Hexagonal KRb2Ti3P3Br6 from first principles

KRb2Ti3P3Br6 was derived from RbTiPBr2 (P-6m2; itself a randomly generated crystal) by replacing 33.3% of the Rb by K in an ordered pattern.

The geometry is from PBEsol (GPAW, 550 eV cutoff) under symmetry constraints. Values from the machine-learned potential SevenNet-l3i5 follow a separate relaxation.

Computing times, on virtual CPUs of a shared server
Method | k-points | One run
PBEsol (GPAW) | 5×5×3 | 4.3 min on 8 CPUs
r2SCAN (VASP) | 5×5×3 | not given
SevenNet-l3i5 | n/a | under 1 s on 1 CPU
One run is the wall time to compute the 15-atom cell from scratch, at fixed geometry with those k-points, plus any analysis of its bands, orbitals and charges, which differs between methods.

The formation energy's elemental references include the Br2 molecule and orthorhombic P.

data_KRb2Ti3P3Br6
_symmetry_space_group_name_H-M 'P-62m'
_symmetry_Int_Tables_number 189
_cell_length_a 7.235
_cell_length_b 7.235
_cell_length_c 9.439
_cell_angle_alpha 90
_cell_angle_beta 90
_cell_angle_gamma 120
loop_
_atom_site_label
_atom_site_fract_x
_atom_site_fract_y
_atom_site_fract_z
P1 0 0.6621 0
Ti1 0 0.3329 0
Br1 0 0.3203 0.2722
K1 0 0 0.5
Rb1 0.3333 0.6667 0.5

K has 6 Br at 3.16 Å; Rb has 6 Br at 3.27 Å; Ti has 2 Br at 2.57 and 3 P at 2.38 to 2.43 Å.

At 0 K, SevenNet-l3i5 finds no imaginary vibration in a supercell of 60 atoms.

Property | PBEsol | SevenNet-l3i5
Formation energy (eV/atom) | −1.092 | −1.161
Volume per atom (Å³) | 28.52 | 30.24
Bulk modulus (GPa) | n/a | 36

It has no band gap in PBEsol.